Relaxed structures: amorphous SiO2/HfO2 with an oxide layer of 50% B and 50% Na

Each slab has the added oxide between SiO2 below and HfO2 above. Learned potentials melted, quenched and relaxed it. DFT then relaxed only its middle, for up to 12 steps.

A slab (B4Hf24Na4O104Si24), relaxed in r2SCAN:
160
Lattice="10.5 0 0 0 10.5 0 0 0 29" pbc="T T F"
O 0.076 7.246 5.446
O 2.615 6.814 5.622
O 3.907 4.44 6.027
O 7.717 6.801 5.976
O 5.443 2.107 6.113
O 1.752 9.341 6.088
O 6.523 4.466 6.164
Si 1.427 7.761 6.198
O 3.986 0.092 6.272
O 5.176 6.732 6.265
Si 9.23 7.217 6.375
Si 3.738 6.014 6.455
O 6.92 10.473 6.458
Si 5.208 3.607 6.59
O 9.103 8.836 6.561
Si 6.545 5.991 6.731
Si 5.449 0.635 6.792
Si 2.524 10.424 7.02
O 1.488 1.186 7.246
Si 8.323 10.082 7.229
O 9.348 0.839 7.431
O 9.539 5.99 7.42
O 10.342 3.313 7.46
O 1.266 7.563 7.815
Si 0.108 1.765 7.94
O 3.376 6.123 8.04
O 5.057 3.62 8.206
Si 10.142 4.735 8.24
O 5.37 0.556 8.412
O 6.45 5.825 8.382
O 2.964 9.984 8.539
O 7.96 9.428 8.655
Si 2.001 6.512 8.811
O 1.083 5.178 8.851
Si 5.653 4.68 9.27
Si 4.172 0.146 9.417
O 0.058 1.649 9.522
O 9.364 4.833 9.663
Na 7.03 1.393 9.839
O 3.38 1.471 9.847
O 6.774 3.658 10.021
O 8.673 7.29 9.994
O 2.292 7.412 10.1
Si 8.31 8.836 10.118
O 5.025 5.585 10.459
O 4.271 9.385 10.488
Si 9.169 5.998 10.834
O 9.6 9.563 10.795
Si 0.01 2.256 11.023
O 7.01 9.244 10.964
Si 2.982 2.348 11.134
O 9.026 2.869 11.214
O 1.462 2.988 11.158
Si 3.149 8.326 11.156
O 4.174 3.343 11.313
Si 7.664 3.769 11.418
O 7.943 5.338 11.636
O 5.979 0.958 11.87
O 10.278 6.355 11.962
O 0.045 1.076 12.107
Si 4.918 6.013 12.053
O 3.736 7.152 12.1
O 2.198 9.276 12.056
Si 6.703 10.116 12.311
Si 9.763 10.194 12.275
O 3.196 1.323 12.405
O 6.158 7.025 12.48
O 6.924 3.289 12.723
O 8.266 10.261 12.931
Hf 5.068 2.679 13.102
O 4.789 4.876 13.186
O 0.091 9.421 13.437
O 6.002 9.201 13.469
B 5.842 7.817 13.555
Si 1.779 9.548 13.619
B 2.675 1.6 13.69
Si 10.08 6.31 13.669
O 9.572 4.772 13.873
O 8.856 7.335 14.044
O 1.924 0.591 14.211
O 3.066 2.754 14.23
Na 2.626 5.028 14.237
Na 7.118 5.391 14.222
O 0.912 6.556 14.519
O 5.473 1.424 14.596
O 2.515 8.606 14.626
O 5.408 7.236 14.693
B 9.35 3.897 14.928
Hf 8.831 9.118 15.089
O 8.076 3.738 15.418
O 8.264 0.574 15.468
O 10.293 3.116 15.51
Hf 6.249 0.274 15.97
O 7.101 8.813 16.105
O 10.388 8.885 16.091
Na 1.661 2.035 16.297
Hf 1.529 7.804 16.293
Hf 5.438 7.541 16.626
Hf 8.749 2.28 16.73
O 4.748 9.544 16.881
O 3.598 6.742 17.15
O 6.58 6.127 17.328
O 2.406 9.333 17.348
B 3.491 10.119 17.278
O 6.86 1.382 17.413
O 3.513 0.971 17.513
O 10.298 1.302 17.519
O 0.61 6.533 17.475
O 8.132 3.444 18.359
O 3.027 3.799 18.508
Hf 3.401 5.669 18.896
O 10.319 8.923 18.939
Hf 6.966 5.13 18.996
Hf 0.004 0.338 19.193
O 5.688 3.528 19.242
Hf 3.549 2.037 19.283
Hf 10.437 7.015 19.265
Hf 6.927 1.976 19.366
O 5.194 6.042 19.687
O 8.7 6.051 19.671
O 8.681 0.894 19.789
O 1.841 1.01 19.758
O 5.217 0.961 19.773
O 1.739 6.206 19.808
O 3.488 2.226 21.446
O 6.994 2.221 21.444
O 10.497 2.226 21.447
O 0.001 7.473 21.428
O 3.484 7.474 21.429
O 6.994 7.468 21.425
O 3.496 4.945 21.64
O 6.995 4.939 21.63
O 10.496 4.944 21.639
O 3.494 10.198 21.63
O 6.996 10.194 21.623
O 10.498 10.198 21.629
Hf 1.746 0.817 21.927
Hf 5.246 0.811 21.922
Hf 8.747 0.811 21.922
Hf 1.745 6.061 21.918
Hf 5.246 6.056 21.913
Hf 8.746 6.055 21.913
Hf 3.495 3.475 23.033
Hf 6.995 3.472 23.03
Hf 10.495 3.474 23.034
Hf 3.494 8.723 23.015
Hf 6.996 8.72 23.009
Hf 10.498 8.721 23.014
O 1.745 2.179 23.409
O 5.246 2.176 23.399
O 8.745 2.174 23.402
O 1.744 7.429 23.393
O 5.244 7.427 23.38
O 8.747 7.424 23.381
O 1.746 9.871 23.446
O 5.248 9.867 23.441
O 8.744 9.864 23.439
O 1.746 4.623 23.452
O 5.249 4.621 23.452
O 8.742 4.619 23.451

A slab (B4Hf24Na4O104Si24), relaxed in r2SCAN:
160
Lattice="10.5 0 0 0 10.5 0 0 0 29" pbc="T T F"
O 3.533 9.895 5.411
O 1.272 0.677 5.5
O 3.287 2.171 5.467
O 3.229 7.18 5.76
O 9.991 2.781 5.854
Si 2.821 0.724 6.014
O 2.45 4.68 5.977
O 9.232 0.253 6.203
O 5.011 3.895 6.154
Si 0.002 1.269 6.261
O 7.404 2.807 6.31
Si 3.462 3.5 6.373
Si 3.416 8.642 6.441
Si 2.376 6.126 6.671
Si 8.826 3.444 6.781
O 0.836 6.633 6.833
O 8.62 5.064 6.88
Si 6.089 3.212 7.158
O 1.993 8.897 7.237
O 7.237 9.408 7.328
O 4.726 8.61 7.374
Si 8.752 9.887 7.502
O 3.221 0.674 7.62
O 6.768 6.92 7.574
O 9.786 8.64 7.675
O 0.48 1.343 7.82
Si 0.744 7.982 7.764
O 5.498 1.942 7.98
O 3.233 3.182 7.973
Si 7.53 5.58 7.996
Si 6.188 8.374 7.992
O 6.457 4.384 8.209
O 3.021 6.167 8.186
O 9.069 2.975 8.323
Si 3.953 1.817 8.522
O 8.807 0.345 8.822
Si 9.789 1.639 8.88
O 8.483 5.338 9.329
O 1.105 7.509 9.296
Si 2.523 6.752 9.649
O 6.08 8.481 9.608
O 3.737 1.75 10.078
Si 8.966 3.888 10.097
O 3.583 7.867 10.13
O 10.049 2.452 10.248
O 7.561 3.144 10.447
Si 4.901 8.56 10.745
O 2.41 5.647 10.837
O 4.607 10.094 11.077
O 9.688 4.653 11.332
Si 4.355 1.124 11.433
O 5.716 1.875 11.808
Si 7.029 2.777 11.918
O 5.331 7.897 12.136
Si 2.417 5.401 12.47
O 3.303 1.336 12.619
O 6.729 4.194 12.636
O 8.151 1.927 12.7
O 2.818 3.889 12.901
Si 9.952 4.954 12.872
O 0.89 5.693 12.985
O 3.475 6.394 13.166
O 0.131 1.115 13.27
O 8.69 5.878 13.429
Si 4.815 7.249 13.551
Si 9.386 2.066 13.731
Si 3.101 2.515 13.723
O 9.919 3.619 13.773
Si 7.196 5.204 13.809
Na 9.257 8.167 13.923
O 6.119 6.375 13.964
B 1.011 0.933 14.328
O 1.855 2.027 14.646
O 4.42 2.654 14.679
O 4.517 8.19 14.797
O 0.989 10.379 15.124
O 8.955 1.611 15.179
O 7.312 4.438 15.188
O 4.451 0.355 15.332
O 0.368 7.38 15.341
B 5.001 1.573 15.374
B 1.575 7.182 15.939
O 8.719 9.386 15.902
O 6.159 1.848 16.089
O 2.054 5.929 16.299
O 2.181 8.332 16.454
Hf 0.091 9.209 16.544
Hf 4.142 9.252 16.5
Na 10.079 5.37 16.552
Hf 7.97 0.733 16.681
Hf 6.649 3.813 16.943
Na 1.191 2.014 17.023
Na 7.843 7.419 17.26
O 6.141 9.704 17.277
O 8.164 2.57 17.539
O 10.115 0.392 17.621
O 4.83 4.513 17.63
O 7.886 5.198 17.738
O 3.238 0.058 17.776
O 4.287 7.429 17.924
O 10.044 7.73 17.891
Hf 3.106 5.724 17.98
O 10.46 3.83 18.276
B 6.882 9.559 18.449
O 7.823 0.018 18.685
O 2.762 3.839 18.817
O 6.581 3.433 19.236
Hf 8.565 3.932 19.178
O 6.775 8.389 19.168
O 1.626 6.089 19.341
Hf 2.769 0.257 19.622
Hf 9.942 0.32 19.634
O 1.262 1.672 19.634
O 1.19 9.425 19.558
Hf 4.731 3.696 19.664
Hf 0.169 7.505 19.715
Hf 1.044 3.733 19.831
Hf 5.092 7.602 19.757
O 4.325 5.684 20.112
O 3.969 1.935 20.229
O 9.264 2.203 20.23
O 9.468 5.54 20.204
O 3.975 9.119 20.224
O 9.323 9.013 20.31
O 0.103 0.333 21.874
O 5.352 0.342 21.86
O 0.105 3.834 21.877
O 5.353 3.84 21.86
O 0.105 7.337 21.877
O 5.354 7.341 21.857
O 2.825 0.337 22.055
O 8.077 0.346 22.067
O 2.828 3.84 22.058
O 8.079 3.842 22.065
O 2.825 7.339 22.054
O 8.081 7.344 22.066
Hf 3.944 2.089 22.341
Hf 3.943 5.591 22.341
Hf 3.943 9.089 22.339
Hf 9.195 2.092 22.361
Hf 9.196 5.592 22.361
Hf 9.195 9.095 22.36
Hf 6.604 0.345 23.449
Hf 6.605 3.843 23.448
Hf 6.605 7.344 23.445
Hf 1.363 0.335 23.454
Hf 1.365 3.836 23.456
Hf 1.363 7.337 23.456
O 0.073 2.086 23.829
O 5.314 2.096 23.817
O 0.068 5.585 23.834
O 5.313 5.597 23.815
O 0.068 9.093 23.833
O 5.313 9.094 23.813
O 2.515 2.086 23.873
O 7.756 2.096 23.883
O 2.511 5.591 23.873
O 7.753 5.594 23.878
O 2.512 9.084 23.873
O 7.753 9.095 23.879

A slab (B4Hf24Na4O104Si24), relaxed in r2SCAN:
160
Lattice="10.5 0 0 0 10.5 0 0 0 28" pbc="T T F"
O 6.418 1.572 5.103
O 6.151 4.342 5.129
O 4.098 6.416 5.104
O 1.29 6.825 5.149
O 9.166 7.465 5.249
O 8.534 3.008 5.276
O 7.341 9.453 5.41
O 0.769 2.7 5.675
Si 6.956 3.012 5.673
O 10.021 4.987 5.738
Si 5.498 5.743 5.737
O 6.619 6.899 5.681
O 4.811 10.078 5.668
Si 2.75 7.057 5.843
Si 6.309 0.128 5.863
Si 10.364 6.546 5.879
Si 7.791 7.989 5.963
O 2.642 0.963 6.133
Si 9.867 3.431 6.084
O 2.774 8.665 6.074
Si 3.431 10.082 6.497
Si 2.055 2.389 6.631
O 3.116 3.634 6.652
O 5.06 5.32 7.243
O 2.64 6.227 7.237
O 6.863 2.955 7.306
O 6.517 0.387 7.448
O 10.346 6.828 7.49
Si 3.524 4.917 7.596
O 8.091 8.083 7.571
O 9.66 3.035 7.659
O 3.594 10.123 8.104
O 1.585 2.335 8.19
Si 6.589 1.735 8.333
Si 9.029 7.041 8.41
O 8.13 5.674 8.584
Si 0.183 2.827 8.895
O 5.149 1.977 9.051
O 3.454 4.72 9.204
Si 2.674 10.284 9.412
O 7.605 1.325 9.52
O 1.33 9.616 9.561
O 0.21 4.228 9.731
O 10.268 1.681 9.939
O 5.973 4.528 9.913
Si 7.288 5.447 9.949
O 9.49 7.587 9.857
O 6.789 6.938 10.359
O 3.475 0.626 10.523
Si 4.445 4.594 10.489
Si 4.652 1.747 10.581
Si 7.323 0.604 10.951
O 8.324 4.733 10.97
O 7.096 9.501 10.978
O 4.122 3.147 11.172
Si 9.941 4.545 11.152
Si 9.868 7.45 11.426
O 5.918 1.257 11.49
Si 10.053 1.676 11.55
O 4.332 5.738 11.611
Si 7.004 7.986 11.564
O 10.475 5.968 11.714
O 8.563 1.06 11.876
O 10.136 3.215 12.047
O 0.333 8.582 11.975
O 0.678 0.761 12.226
O 8.443 7.625 12.265
O 5.812 7.731 12.613
Si 4.58 6.675 12.939
Si 0.623 9.829 12.99
O 3.258 7.53 13.153
Na 6.784 2.372 13.593
O 2.101 9.511 13.599
B 2.307 8.149 13.902
O 10.002 9.882 14.111
O 5.034 5.878 14.261
Na 8.932 7.93 14.605
O 8.359 3.892 14.732
O 0.35 4.103 14.701
O 1.529 7.542 14.808
O 5.026 1.103 14.904
O 7.81 1.121 15.169
B 9.621 3.989 15.254
O 5.748 3.31 15.448
O 3.143 4.902 15.378
Na 7.03 5.61 15.447
Na 2.899 0.282 15.462
B 4.363 5.437 15.473
B 4.839 2.281 15.592
Hf 9.556 0.296 15.907
O 0.63 1.577 16.239
Hf 1.697 3.797 16.23
O 8.059 9.282 16.231
O 4.564 9.342 16.316
Hf 6.28 10.448 16.26
O 3.619 2.399 16.351
Hf 7.55 2.795 16.532
O 9.369 6.714 16.468
O 5.033 5.753 16.62
O 9.61 3.841 16.659
Hf 0.852 7.253 16.657
O 0.007 9.197 17.038
O 6.088 1.568 17.329
O 1.073 5.426 17.257
O 8.83 1.469 17.437
O 7.356 4.423 17.749
O 2.357 8.212 17.78
O 1.861 3.068 18.129
O 6.455 9.327 18.109
Hf 9.205 5.403 18.152
Hf 8.318 8.544 18.186
Hf 4.43 8.908 18.22
Hf 0.113 1.944 18.365
O 7.482 6.777 18.39
O 1.869 0.61 18.547
Hf 3.599 2.057 18.457
Hf 5.721 5.444 18.477
Hf 1.098 9.364 18.849
O 10.05 7.357 18.934
O 4.35 0.237 19.009
O 4.674 3.741 18.959
O 4.765 7.12 19.025
O 9.916 0.02 19.089
O 9.869 3.709 19.081
O 3.164 1.963 20.653
O 8.414 1.962 20.656
O 3.164 5.465 20.653
O 8.414 5.463 20.655
O 3.165 8.963 20.653
O 8.415 8.961 20.655
O 5.693 5.461 20.85
O 5.693 8.962 20.849
O 0.442 1.96 20.855
O 5.693 1.962 20.851
O 0.442 5.459 20.853
O 0.443 8.96 20.852
Hf 4.582 0.213 21.137
Hf 9.832 0.208 21.14
Hf 4.581 3.712 21.136
Hf 9.83 3.709 21.141
Hf 4.58 7.212 21.135
Hf 9.83 7.209 21.14
Hf 1.918 1.959 22.24
Hf 7.167 1.96 22.241
Hf 1.918 5.459 22.24
Hf 7.167 5.461 22.241
Hf 1.919 8.958 22.239
Hf 7.166 8.961 22.239
O 3.215 0.211 22.609
O 8.464 0.21 22.613
O 3.213 3.711 22.608
O 8.463 3.712 22.614
O 3.214 7.212 22.611
O 8.463 7.212 22.615
O 0.773 0.208 22.665
O 6.022 0.212 22.662
O 0.772 3.709 22.668
O 6.022 3.713 22.664
O 0.774 7.209 22.665
O 6.022 7.212 22.662

A slab (B4Hf24Na4O104Si24), relaxed in r2SCAN:
160
Lattice="10.5 0 0 0 10.5 0 0 0 28" pbc="T T F"
O 2.559 4.74 5.116
O 4.433 6.752 5.13
O 5.259 4.156 5.186
O 10.474 4.151 5.453
Si 4.066 5.213 5.564
O 2.59 8.597 5.562
O 5.133 9.379 5.626
O 5.955 1.586 5.67
O 10.284 9.016 5.841
O 7.864 3.404 5.863
Si 6.244 3.152 6.05
Si 4.122 8.143 5.969
Si 1.242 4.993 6.067
O 0.971 6.608 6.099
O 7.634 10.082 6.127
Si 6.064 0.06 6.284
Si 1.165 8.214 6.27
Si 9.262 3.897 6.528
Si 8.955 9.348 6.766
O 3.843 5.244 7.163
O 9.126 5.378 7.17
O 8.441 7.936 7.34
O 5.896 3.523 7.596
O 1.379 4.453 7.619
O 4.256 7.725 7.567
O 9.848 2.943 7.742
O 5.434 0.229 7.784
O 1.408 8.662 7.803
O 6.817 6.023 7.943
Si 8.358 6.497 8.02
O 9.446 10.3 7.98
Si 3.867 6.323 8.357
Si 0.545 3.571 8.717
Si 6.134 4.733 8.657
O 2.448 6.607 9.1
Si 6.196 0.349 9.185
O 7.544 1.339 9.192
Si 8.516 0.003 9.311
Si 1.898 8.148 9.269
O 4.855 5.474 9.373
O 7.172 9.531 9.404
O 1.521 2.633 9.583
O 8.696 6.764 9.581
O 7.285 4.25 9.732
O 10.132 4.377 9.809
O 3.129 8.863 10.048
O 5.023 0.727 10.172
O 0.6 8.336 10.243
Si 8.681 4.262 10.566
O 9.395 10.364 10.643
O 1.453 0.266 10.658
B 8.178 6.615 10.85
Si 1.738 1.814 10.987
Si 0.305 9.706 11.088
O 7.174 7.335 11.373
O 3.254 2.05 11.532
O 8.726 3.022 11.549
O 4.986 7.939 11.526
O 8.71 5.565 11.572
Si 3.6 8.712 11.615
Si 4.534 1.024 11.679
B 5.92 7.044 11.913
O 0.634 2.23 12.097
O 3.895 10.164 12.274
O 5.878 1.527 12.414
Na 0.515 5.295 12.509
O 2.461 7.921 12.457
O 5.577 5.997 12.685
O 0.329 9.43 12.675
Si 9.666 2.524 12.775
O 8.711 1.294 13.263
Si 1.197 8.249 13.484
Si 7.046 1.32 13.559
O 0.239 7.022 13.791
O 10.049 3.576 13.931
B 5.748 5.277 13.871
O 6.903 10.276 14.022
Na 8.52 6.759 14.348
O 4.64 4.694 14.447
O 6.984 5.18 14.409
O 6.802 2.503 14.563
O 1.791 8.822 14.865
O 4.789 8.86 14.86
Na 9.556 0.295 15.276
O 3.257 1.913 15.292
Si 6.21 9.543 15.294
O 7.192 8.312 15.729
B 2.267 1.207 15.893
O 0.978 1.624 15.941
Hf 3.861 3.661 15.945
Hf 7.318 3.84 15.946
Hf 0.111 3.569 15.972
O 8.859 2.401 16.24
Na 0.414 7.197 16.183
Hf 3.359 8.643 16.176
O 1.91 4.462 16.258
O 9.181 5.09 16.253
O 6.083 0.154 16.47
O 2.639 0.056 16.651
O 5.63 3.203 16.86
O 6.046 5.704 16.918
O 2.625 6.974 16.907
O 9.191 0.032 17.47
Hf 6.731 7.524 17.537
O 8.962 7.402 17.624
O 4.915 8.631 17.642
O 10.348 3.604 18.036
O 3.672 3.958 18.011
Hf 9.025 1.957 18.199
O 7.708 3.783 18.207
Hf 2.391 5.532 18.268
Hf 9.169 5.351 18.354
Hf 5.778 10.435 18.441
Hf 5.632 4.608 18.519
O 0.888 8.99 18.469
Hf 1.95 0.1 18.616
Hf 9.346 9.075 18.697
O 7.25 9.011 18.823
O 0.501 6.098 18.947
O 3.938 0.718 18.986
O 0.422 1.226 19.043
O 7.308 1.212 19.034
O 4.123 6.155 19.054
O 7.303 6.153 19.058
O 2.191 4.982 20.645
O 5.692 4.983 20.645
O 9.193 4.982 20.644
O 2.192 10.231 20.646
O 5.691 10.232 20.646
O 9.194 10.232 20.647
O 2.192 2.257 20.838
O 5.692 2.258 20.841
O 9.19 2.258 20.838
O 2.191 7.509 20.837
O 5.692 7.509 20.84
O 9.191 7.508 20.838
Hf 0.44 1.143 21.128
Hf 3.941 1.142 21.129
Hf 7.441 1.143 21.13
Hf 0.441 6.393 21.127
Hf 3.941 6.394 21.127
Hf 7.441 6.394 21.127
Hf 2.192 3.729 22.228
Hf 5.692 3.729 22.228
Hf 9.191 3.729 22.228
Hf 2.192 8.979 22.229
Hf 5.692 8.979 22.23
Hf 9.193 8.979 22.23
O 0.44 5.023 22.601
O 3.941 5.023 22.601
O 7.443 5.022 22.601
O 0.442 10.273 22.603
O 3.942 10.273 22.604
O 7.441 10.271 22.603
O 0.441 2.582 22.651
O 3.942 2.582 22.654
O 7.441 2.581 22.656
O 0.442 7.831 22.653
O 3.941 7.831 22.653
O 7.442 7.83 22.655

A slab (B4Hf24Na4O104Si24), relaxed in r2SCAN:
160
Lattice="10.5 0 0 0 10.5 0 0 0 28" pbc="T T F"
O 8.712 0.802 5.082
O 3.571 0.845 5.249
O 0.924 1.578 5.197
O 3.072 6.178 5.238
O 9.361 3.34 5.324
O 2.744 3.464 5.338
O 8.337 8.736 5.523
O 6.132 10.405 5.48
O 0.664 5.128 5.645
Si 9.87 1.815 5.661
O 8.807 6.131 5.733
O 4.128 8.732 5.708
Si 2.43 1.911 5.766
Si 7.721 10.218 5.825
Si 2.249 4.91 5.886
Si 4.583 10.281 6.007
Si 9.651 4.77 6.068
Si 3.612 7.319 6.294
Si 8.448 7.494 6.564
O 4.711 6.505 7.172
O 9.931 1.533 7.265
O 7.008 7.413 7.258
O 2.352 7.602 7.304
O 2.51 1.845 7.393
O 7.852 10.403 7.438
O 2.392 4.998 7.511
O 4.439 0.126 7.61
O 9.295 4.494 7.64
O 9.434 7.773 7.842
O 7.606 2.42 7.934
O 6.715 4.896 8.022
Si 6.062 6.389 8.032
Si 8.604 1.15 8.119
Si 2.115 6.365 8.342
Si 3.667 1.329 8.411
Si 7.96 3.932 8.393
O 4.771 2.489 8.788
Na 0.662 3.593 8.878
O 0.62 6.134 8.874
Si 10.096 7.359 9.214
O 5.712 6.89 9.524
O 8.941 0.631 9.608
O 3.071 6.504 9.622
O 3.047 0.699 9.738
O 8.382 3.813 9.946
O 0.536 8.501 9.862
Si 4.244 3.303 10.189
O 2.582 3.397 10.195
O 8.913 6.888 10.168
Si 4.462 6.389 10.423
O 4.786 4.779 10.61
O 0.122 3.052 11.098
Si 8.976 0.327 11.24
Si 3.554 0.95 11.283
O 4.619 2.198 11.313
Si 8.964 3.559 11.519
Si 0.633 8.825 11.471
Si 1.657 3.024 11.587
O 10.471 10.285 11.631
O 4.366 7.324 11.742
O 4.283 10.081 11.682
Si 9.154 6.632 11.773
O 8.027 9.584 11.769
O 8.641 1.766 11.871
O 9.597 5.119 11.915
O 2.237 1.538 12.036
O 2.135 8.748 12.02
O 10.354 7.636 12.239
Si 3.708 8.715 12.368
O 7.829 7.246 12.502
O 7.734 3.787 12.602
O 2.07 4.134 12.655
B 7.665 8.64 12.743
Na 6.12 5.078 13.388
O 6.297 0.986 13.523
O 4.062 8.911 13.912
O 7.127 8.905 13.944
Hf 7.689 2.258 13.992
O 9.745 2.159 14.361
Hf 2.421 4.189 14.585
O 4.198 5.152 14.646
Hf 5.603 10.056 14.712
O 1.509 2.545 15.12
O 6.504 3.494 15.063
B 0.142 2.516 15.293
O 1.175 5.398 15.343
Na 7.318 7.215 15.627
Na 2.855 8.415 15.845
B 4.727 4.96 15.901
O 7.594 1.338 15.958
O 4.989 1.012 16.063
O 5.634 5.781 16.449
O 5.412 9.041 16.415
O 10.163 2.984 16.553
O 4.199 3.815 16.597
Hf 6.068 2.525 16.733
O 8.859 5.823 16.694
O 0.048 0.056 16.974
Hf 0.135 5.026 17.004
Hf 9.098 1.283 17.363
O 2.887 10.117 17.4
O 3.437 7.084 17.51
O 7.119 7.678 17.843
O 0.288 6.87 17.93
Hf 4.717 10.27 17.855
O 7.699 2.915 18.107
Hf 5.354 6.795 18.213
O 1.817 4.791 18.272
O 7.708 0.07 18.406
Hf 1.291 0.1 18.536
Hf 8.708 6.854 18.456
O 4.921 1.843 18.609
Hf 3.28 3.429 18.556
O 2.143 1.892 18.703
Hf 2.077 6.94 18.862
O 9.597 4.794 19.032
Si 8.114 4.053 19.14
O 4.5 5.125 19.131
O 7.176 5.341 19.082
O 4.877 8.652 19.12
O 9.994 1.432 19.156
O 9.247 8.857 19.164
O 1.565 8.753 19.298
B 8.432 9.946 19.317
O 3.309 3.39 20.699
O 8.564 3.409 20.698
O 3.315 6.88 20.704
O 8.567 6.908 20.697
O 3.308 10.403 20.708
O 8.561 10.397 20.706
O 0.586 3.402 20.9
O 5.838 3.399 20.886
O 0.594 6.902 20.897
O 5.84 6.896 20.888
O 0.587 10.399 20.912
O 5.833 10.401 20.902
Hf 4.717 1.651 21.188
Hf 9.974 1.652 21.191
Hf 4.718 5.146 21.182
Hf 9.974 5.154 21.184
Hf 4.725 8.645 21.186
Hf 9.974 8.649 21.195
Hf 2.058 3.398 22.287
Hf 7.302 3.404 22.279
Hf 2.057 6.894 22.289
Hf 7.308 6.899 22.279
Hf 2.059 10.398 22.296
Hf 7.305 10.401 22.286
O 8.594 5.158 22.649
O 0.907 1.652 22.721
O 3.348 1.651 22.664
O 6.155 1.657 22.711
O 8.594 1.658 22.652
O 3.347 5.137 22.659
O 0.904 5.152 22.716
O 6.153 5.15 22.708
O 0.909 8.644 22.726
O 3.349 8.641 22.652
O 6.158 8.647 22.71
O 8.597 8.65 22.662

A slab (B4Hf24Na4O104Si24), relaxed in r2SCAN:
160
Lattice="10.5 0 0 0 10.5 0 0 0 28" pbc="T T F"
O 4.519 5.859 5.054
O 6.736 7.377 5.193
O 4.384 8.617 5.155
O 4.951 3.143 5.388
O 8.844 5.83 5.531
O 5.227 0.574 5.59
Si 5.155 7.275 5.576
O 8.979 3.137 5.73
O 2.621 10.382 5.842
O 0.638 4.596 5.987
Si 4.517 4.554 6.045
Si 8.043 7.101 6.127
Si 4.161 9.939 6.062
O 8.569 0.456 6.236
Si 9.541 4.578 6.246
O 9.036 8.365 6.189
O 1.422 2.11 6.297
Si 5.426 1.963 6.405
O 3.075 4.313 6.738
Si 8.461 1.982 6.752
Si 1.598 0.597 6.878
Si 1.624 3.633 6.852
O 6.899 2.22 6.971
Si 9.264 9.726 7.026
O 0.322 10.137 7.071
O 5.689 4.797 7.151
O 5.017 7.252 7.203
O 7.51 6.721 7.625
O 4.37 9.854 7.701
O 4.508 1.939 7.759
O 9.303 4.631 7.88
Si 6.006 6.187 7.924
O 9.339 2.092 8.133
O 2.257 0.732 8.357
O 1.1 3.578 8.405
Si 3.866 0.668 8.543
O 8.564 9.489 8.493
Si 10.008 3.449 8.765
O 5.79 5.883 9.474
O 4.572 0.503 9.944
Si 8.508 9.483 10.098
O 9.648 3.65 10.324
O 9.695 8.476 10.583
O 7.098 8.917 10.631
O 8.831 0.434 10.833
O 3.605 5.099 10.803
Si 5.074 5.899 10.95
Na 7.121 3.658 11.053
O 4.896 7.52 11.239
Si 4.976 0.878 11.467
O 6.136 1.875 11.792
Si 10.247 3.716 11.845
O 1.115 4.568 11.841
Si 5.993 8.573 11.786
O 3.522 1.48 11.919
Si 2.717 4.824 12.13
O 5.939 5.202 12.056
Si 10.254 8.542 12.09
Si 9.585 0.761 12.244
O 1.016 7.586 12.233
O 5.256 9.934 12.225
O 10.449 2.148 12.272
O 0.162 10.072 12.475
O 9.047 4.287 12.776
O 3.022 6.224 12.942
B 3.088 2.14 12.995
O 3.067 3.519 13.066
O 6.737 7.849 13.081
O 9.084 8.142 13.118
B 7.987 7.399 13.43
Si 2.158 7.533 13.367
O 8.547 0.796 13.5
O 2.716 9.041 13.583
Na 6.526 1.896 14.023
O 2.656 1.385 14.066
Na 5.592 5.786 14.2
O 8.136 6.274 14.187
Si 8.752 4.748 14.362
Si 2.756 10.318 14.638
B 8.516 0.137 14.757
O 1.563 7.067 14.807
Na 0.551 1.966 14.985
O 7.487 4.004 15.093
O 10.17 4.44 15.109
O 7.304 10.252 15.237
O 3.26 5.408 15.437
O 9.65 0.034 15.463
O 4.128 10.148 15.459
B 2.121 6.119 15.606
O 1.561 10.364 15.711
O 1.463 5.922 16.808
O 5.547 5.444 16.913
O 8.971 8.206 16.92
O 5.292 2.944 16.95
O 1.887 3.254 16.998
O 8.785 5.522 17.044
O 5.447 8.132 16.968
Hf 7.2 9.33 17.048
Hf 0.123 9.574 17.013
O 9.002 2.952 17.082
Hf 3.775 4.387 17.118
Hf 7.192 4.23 17.198
Hf 0.009 4.445 17.195
O 2.002 8.529 17.255
Hf 3.888 9.489 17.325
O 5.745 0.048 17.828
O 8.471 0.04 17.981
O 0.418 0.71 18.168
O 3.397 0.684 18.331
O 3.564 5.813 18.511
Hf 5.465 6.828 18.538
Hf 9.067 1.744 18.615
Hf 5.253 1.784 18.572
Hf 1.905 2.002 18.577
Hf 8.879 6.923 18.55
Hf 1.817 7.045 18.585
O 7.137 5.635 18.841
O 0.127 5.792 18.807
O 7.131 2.774 18.91
O 3.671 3.146 19.034
O 7.158 8.22 18.969
O 0.109 8.368 18.982
O 0.174 3.123 19.066
O 3.771 8.285 19.067
O 1.915 1.905 20.703
O 5.407 1.903 20.705
O 8.902 1.903 20.705
O 1.911 7.161 20.678
O 5.404 7.157 20.683
O 8.903 7.158 20.679
O 1.911 4.432 20.888
O 5.407 4.43 20.899
O 8.907 4.429 20.894
O 1.913 9.688 20.877
O 5.416 9.686 20.88
O 8.911 9.687 20.877
Hf 0.16 3.317 21.186
Hf 3.658 3.314 21.191
Hf 7.156 3.316 21.192
Hf 0.162 8.572 21.157
Hf 3.663 8.569 21.158
Hf 7.162 8.568 21.161
Hf 1.914 0.648 22.281
Hf 5.414 0.648 22.284
Hf 8.912 0.647 22.282
Hf 1.91 5.91 22.267
Hf 5.407 5.91 22.274
Hf 8.909 5.91 22.27
O 0.158 7.202 22.629
O 3.656 7.201 22.636
O 7.156 7.202 22.637
O 0.161 1.943 22.656
O 3.66 1.942 22.665
O 7.156 1.944 22.666
O 0.161 4.762 22.703
O 3.655 4.76 22.711
O 7.159 4.762 22.709
O 0.163 9.999 22.695
O 3.665 9.998 22.695
O 7.165 9.999 22.7
